Relaxed structures from a DFT study of Zn on Ga's site in Ga2O3 (C2/m)

They can include metastable forms and reference structures, such as a clean host or a free molecule. Learned potentials proposed many of the starting structures, and made any amorphous part.

A periodic cell (Ga67O102Zn, charge -1), relaxed in HSEsol:
170
Lattice="-3.3306 -4.5281 -11.1936 -1.3762 -12.0749 5.5968 -10.7897 6.0374 -5.5968" pbc="T T T"
Ga -13.423 1.507 -15.141
O -12.964 -4.53 -13.385
O -12.966 -1.512 -13.382
O -12.963 1.506 -13.38
Ga -10.115 -3.021 -12.843
Ga -10.114 -0.001 -12.842
O -9.123 -4.527 -12.563
O -9.133 -1.513 -12.554
Ga -13.309 -6.041 -12.235
Ga -13.321 -3.021 -12.234
Ga -13.32 -0.003 -12.231
O -11.437 -6.04 -11.557
O -5.35 -4.525 -11.551
O -11.447 -3.018 -11.555
O -11.446 -0.006 -11.55
O -13.469 -7.549 -10.845
O -7.389 -6.034 -10.844
O -13.481 -4.528 -10.844
O -7.394 -3.023 -10.832
O -13.486 -1.511 -10.84
Ga -11.606 -10.57 -10.159
Ga -11.593 -7.549 -10.151
Ga -11.608 -4.526 -10.162
Ga -5.508 -3.013 -10.16
Ga -11.61 -1.509 -10.159
Ga -11.608 1.509 -10.157
Ga -5.519 -6.036 -10.149
O -9.717 -4.522 -9.857
O -9.697 -7.547 -9.825
O -3.618 -6.038 -9.837
O -9.714 -1.511 -9.832
O -9.721 1.501 -9.822
Ga -8.717 -9.068 -9.536
Ga -8.717 -6.025 -9.538
Ga -8.727 -3.022 -9.539
Ga -8.724 -0.002 -9.549
O -11.957 -12.081 -9.007
O -11.965 -9.066 -9.019
O -5.85 -7.546 -9.003
O -11.965 -6.03 -9.021
O -5.835 -4.516 -9.015
O -11.958 -3.016 -9.01
O -5.852 -1.508 -9.006
O -11.96 -0.001 -9.008
O -11.951 3.021 -9.006
O -8.266 -12.092 -7.775
O -8.18 -9.154 -7.826
O -8.18 -5.941 -7.829
O -8.264 -3.003 -7.782
O -8.264 0.001 -7.785
Ga -11.496 -9.054 -7.252
Ga -11.494 -6.04 -7.254
Ga -5.401 -13.585 -7.245
Ga -5.41 -10.568 -7.246
Ga -5.422 -7.547 -7.227
Ga -5.406 -4.527 -7.247
Ga -11.487 -3.019 -7.25
Ga -5.397 -1.508 -7.245
Ga -11.491 0 -7.25
Ga -11.487 3.018 -7.246
O -4.413 -12.078 -6.965
O -10.512 -10.568 -6.965
O -4.419 -9.06 -6.97
O -10.558 -7.547 -6.982
O -4.417 -6.036 -6.969
O -10.509 -4.527 -6.969
O -4.411 -3.017 -6.962
O -10.507 -1.507 -6.963
O -10.506 1.508 -6.959
O -10.503 4.526 -6.958
Zn -8.592 -7.547 -6.691
Ga -8.609 -13.585 -6.623
Ga -8.602 -10.552 -6.632
Ga -8.599 -4.542 -6.636
Ga -2.521 -3.021 -6.631
Ga -8.606 -1.509 -6.632
Ga -8.607 1.509 -6.636
O -6.724 -1.497 -5.954
O -6.728 1.509 -5.952
O -6.724 -13.594 -5.95
O -6.711 -10.598 -5.941
O -12.823 -9.068 -5.946
O -6.664 -7.548 -5.884
O -12.82 -6.027 -5.946
O -6.71 -4.497 -5.945
O -8.769 -12.1 -5.235
O -8.753 -9.159 -5.203
O -8.752 -5.937 -5.206
O -2.693 -4.531 -5.24
O -8.766 -2.995 -5.243
O -2.681 -1.507 -5.239
O -8.77 0.004 -5.243
O -8.771 3.014 -5.241
Ga -6.888 -12.07 -4.559
Ga -6.909 -9.047 -4.568
Ga -12.965 -7.548 -4.564
Ga -6.909 -6.047 -4.569
Ga -6.89 -3.023 -4.564
Ga -6.892 -0.002 -4.563
Ga -6.898 3.017 -4.561
O -4.985 -15.092 -4.237
O -4.986 -12.083 -4.229
O -5 -9.063 -4.214
O -11.072 -7.549 -4.23
O -5.001 -6.03 -4.216
O -11.092 -4.526 -4.227
O -4.99 -3.007 -4.232
O -11.079 -1.515 -4.24
O -4.995 0.005 -4.23
O -11.081 1.507 -4.241
Ga -10.087 -9.068 -3.959
Ga -10.084 -6.033 -3.96
Ga -10.092 -3.025 -3.956
Ga -10.1 -0.004 -3.951
Ga -3.997 -13.587 -3.946
Ga -4.014 -10.567 -3.944
Ga -4.028 -7.546 -3.949
Ga -4.019 -4.524 -3.944
Ga -4.005 -1.502 -3.945
Ga -10.1 3.016 -3.949
O -7.215 -10.574 -3.398
O -7.263 -7.547 -3.391
O -7.216 -4.518 -3.402
O -7.235 -1.508 -3.412
O -7.242 1.506 -3.411
O -3.542 -13.586 -2.182
O -3.551 -10.565 -2.181
O -9.648 -9.061 -2.185
O -3.554 -7.545 -2.186
O -9.644 -6.038 -2.187
O -3.547 -4.522 -2.185
O -9.633 -3.021 -2.193
O -3.546 -1.506 -2.185
O -3.554 1.509 -2.18
Ga -6.776 -1.51 -1.651
Ga -6.769 -10.566 -1.642
Ga -6.779 -7.545 -1.645
Ga -6.769 -4.526 -1.646
O -5.786 -12.077 -1.35
O -5.79 -6.038 -1.357
O -11.874 -4.528 -1.363
O -5.788 -3.014 -1.355
O -5.792 -9.053 -1.346
Ga -3.893 -12.075 -1.032
Ga -3.898 -9.052 -1.034
Ga -9.982 -7.549 -1.046
Ga -3.896 -6.034 -1.035
Ga -9.976 -4.529 -1.042
Ga -3.893 -3.016 -1.031
Ga -3.896 0 -1.031
O -2.026 -9.052 -0.356
O -8.112 -7.552 -0.356
O -2.025 -6.038 -0.358
O -8.104 -4.528 -0.36
O -2.021 -3.017 -0.353
O -4.065 -10.559 0.362
O -4.063 -7.545 0.363
O -10.146 -6.042 0.351
O -4.06 -4.527 0.351
Ga -2.19 -10.567 1.039
Ga -2.186 -7.551 1.035
Ga -2.192 -4.528 1.045
O -6.386 -6.044 1.343
O -6.379 -9.054 1.368
Ga -5.39 -10.559 1.656
Ga -5.392 -7.542 1.659
O -2.535 -12.079 2.188
O -2.537 -9.058 2.189
O -2.51 -6.048 2.18
Ga -2.069 -12.075 3.947
